Relaxed point defects in Co3Al3Si (R-3m)

Each is one defect in a periodic cell, named by the atoms that it adds and removes. Nearby atoms may have rearranged, and its site needn't be the most stable one. Unless it was free, the lattice is the bulk crystal's, which may come from another functional.

One Co vacancy (Al24Co23Si8, net moment 9.4 μB), relaxed in r2SCAN:
55
Lattice="7.8256 -4.5181 -3.273 -7.8256 -4.5181 -3.273 0 9.0362 -3.273" pbc="T T T"
Co -1.959 1.127 -8.986
Al 1.935 -1.071 -8.138
Co 1.992 -3.334 -7.354
Co 1.992 3.334 -7.375
Co -5.842 3.412 -7.313
Co -1.984 3.412 -7.313
Al 1.939 -5.618 -6.562
Al -0.016 -2.289 -6.553
Al 1.935 1.071 -6.591
Si 0.02 4.508 -6.551
Si 7.806 4.508 -6.551
Al -1.946 -5.646 -6.52
Al -5.856 1.145 -6.531
Al -1.969 1.145 -6.531
Si 3.913 -2.285 -6.37
Co 1.923 -7.886 -5.753
Co 1.923 -1.15 -5.703
Co -1.959 -1.127 -5.743
Co 0 2.259 -5.728
Co 1.959 5.645 -5.713
Si -3.913 -6.766 -4.907
Al -0.016 -6.747 -4.903
Al -1.946 -3.39 -4.935
Al 1.939 -3.418 -4.893
Al 3.913 -0.111 -4.908
Si -7.806 0.01 -4.905
Al -3.913 -0.01 -4.903
Si -0.02 0.01 -4.905
Al -1.935 3.447 -4.865
Al 1.969 3.373 -4.924
Al 5.856 3.373 -4.924
Co 0 -2.259 -4.091
Co 1.984 1.106 -4.143
Co 5.842 1.106 -4.143
Co -1.992 1.185 -4.081
Co 3.913 4.518 -4.091
Co -1.992 7.852 -4.101
Al 3.913 -4.508 -3.28
Al -3.913 -4.407 -3.275
Al -1.939 -1.1 -3.289
Al 0.016 2.229 -3.28
Si 3.913 2.248 -3.276
Al -1.935 5.589 -3.317
Al 1.946 -1.128 -3.247
Co -1.923 -3.368 -2.48
Co -3.913 0 -2.455
Co 3.913 0 -2.455
Co 1.959 3.391 -2.47
Co 0 6.777 -2.455
Co -1.923 3.368 -2.43
Si -3.913 -2.233 -1.812
Al 1.946 1.128 -1.662
Al 0.016 -2.229 -1.63
Al -1.939 1.1 -1.62
Co 0 2.259 -0.818

One Al vacancy (Al23Co24Si8, net moment 11.5 μB), relaxed in r2SCAN:
55
Lattice="7.8256 -4.5181 -3.273 -7.8256 -4.5181 -3.273 0 9.0362 -3.273" pbc="T T T"
Si -0.022 0.019 -9.633
Al -1.924 -5.65 -6.563
Al 1.929 -5.607 -6.551
Al -1.941 1.12 -6.56
Al 5.839 1.135 -6.555
Al 0.001 -2.251 -6.536
Si 3.903 -2.25 -6.545
Al 1.954 1.134 -6.528
Co 1.983 -7.863 -5.713
Co -3.876 -4.493 -5.746
Co -1.957 -1.126 -5.711
Co 1.96 -1.128 -5.742
Co 7.795 2.247 -5.711
Co -0.004 2.26 -5.711
Al -5.892 3.426 -4.985
Al -0.007 -6.755 -4.899
Si 3.922 -6.759 -4.902
Al -1.946 -3.382 -4.9
Al 1.949 -3.391 -4.941
Al 5.862 -3.378 -4.904
Al -3.92 0.019 -4.927
Si 0.011 -0.001 -4.908
Al 3.917 0.013 -4.932
Al -2.016 3.377 -4.944
Al 1.973 3.361 -4.906
Al 5.836 3.391 -4.897
Al 0.02 6.712 -4.877
Al -5.768 -3.401 -4.841
Co -5.876 1.168 -4.152
Co -2.001 -5.649 -4.1
Co 1.954 -5.64 -4.089
Co -7.791 -2.316 -4.09
Co 0.03 -2.242 -4.05
Co -1.962 1.138 -4.098
Co 5.875 1.13 -4.096
Co -3.94 4.513 -4.126
Co 3.882 4.572 -4.102
Co 1.958 1.095 -4.038
Co -3.967 -4.513 -3.327
Si -0.019 -4.527 -3.291
Al 3.926 -4.527 -3.29
Al 2.059 -1.188 -3.283
Al -1.921 -1.108 -3.255
Al 0.006 2.24 -3.261
Si 3.915 2.283 -3.295
Al 1.894 5.659 -3.329
Co -2.01 -3.396 -2.472
Co 1.946 -3.427 -2.486
Co 5.865 -3.384 -2.454
Co -3.908 0.003 -2.474
Co -1.95 3.389 -2.471
Co 1.959 3.384 -2.455
Si 3.917 -2.249 -1.742
Si 0 4.5 -1.64
Co -1.893 -1.12 -0.81

One Si vacancy (Al24Co24Si7, net moment 10.8 μB), relaxed in r2SCAN:
55
Lattice="7.8256 -4.5181 -3.273 -7.8256 -4.5181 -3.273 0 9.0362 -3.273" pbc="T T T"
Co 0.039 -0.022 -9.761
Co -0.044 -2.32 -8.942
Co 1.987 1.198 -8.942
Si -0.003 -4.533 -8.163
Al 1.825 -1.053 -8.179
Si 3.925 2.27 -8.163
Co -1.974 -3.384 -7.351
Co 1.944 3.401 -7.351
Al -1.934 -5.641 -6.557
Al 3.919 4.495 -6.557
Al 1.957 -5.61 -6.549
Al -0.008 -2.277 -6.506
Si 3.906 -2.255 -6.546
Si -3.915 -2.239 -6.538
Al -1.961 1.132 -6.547
Al 1.969 1.146 -6.506
Al 5.837 1.111 -6.549
Si -0.018 4.51 -6.538
Co -3.883 -4.501 -5.742
Co -5.855 -1.137 -5.723
Co -1.959 -1.121 -5.715
Co 1.947 -1.124 -5.72
Co -0.009 2.257 -5.715
Co -1.943 5.639 -5.723
Co 1.956 5.613 -5.742
Al -0.013 -6.766 -4.906
Al -1.929 -3.386 -4.896
Al 1.95 -3.39 -4.925
Al -3.917 0.031 -4.92
Si 0.007 -0.004 -4.897
Al 3.911 0.006 -4.925
Al -1.985 3.377 -4.92
Al 1.968 3.364 -4.896
Al 5.853 3.395 -4.906
Al -5.875 -3.451 -4.845
Al 0.051 6.813 -4.845
Co -2.022 -5.646 -4.095
Co -7.8 -2.233 -4.1
Co -1.943 1.122 -4.087
Co -5.863 1.175 -4.129
Co -3.949 4.49 -4.129
Co 3.879 4.575 -4.095
Co -1.966 7.872 -4.1
Co 0.033 -2.246 -4.032
Co 1.962 1.095 -4.032
Al -3.953 -4.457 -3.309
Al 2.05 -1.183 -3.265
Al -1.955 -1.138 -3.264
Al 0.008 2.262 -3.264
Al 1.884 5.653 -3.309
Co 5.866 -3.386 -2.458
Co -3.909 0.021 -2.466
Co -1.972 3.376 -2.466
Si 3.941 -2.275 -1.806
Al -1.898 1.096 -1.628
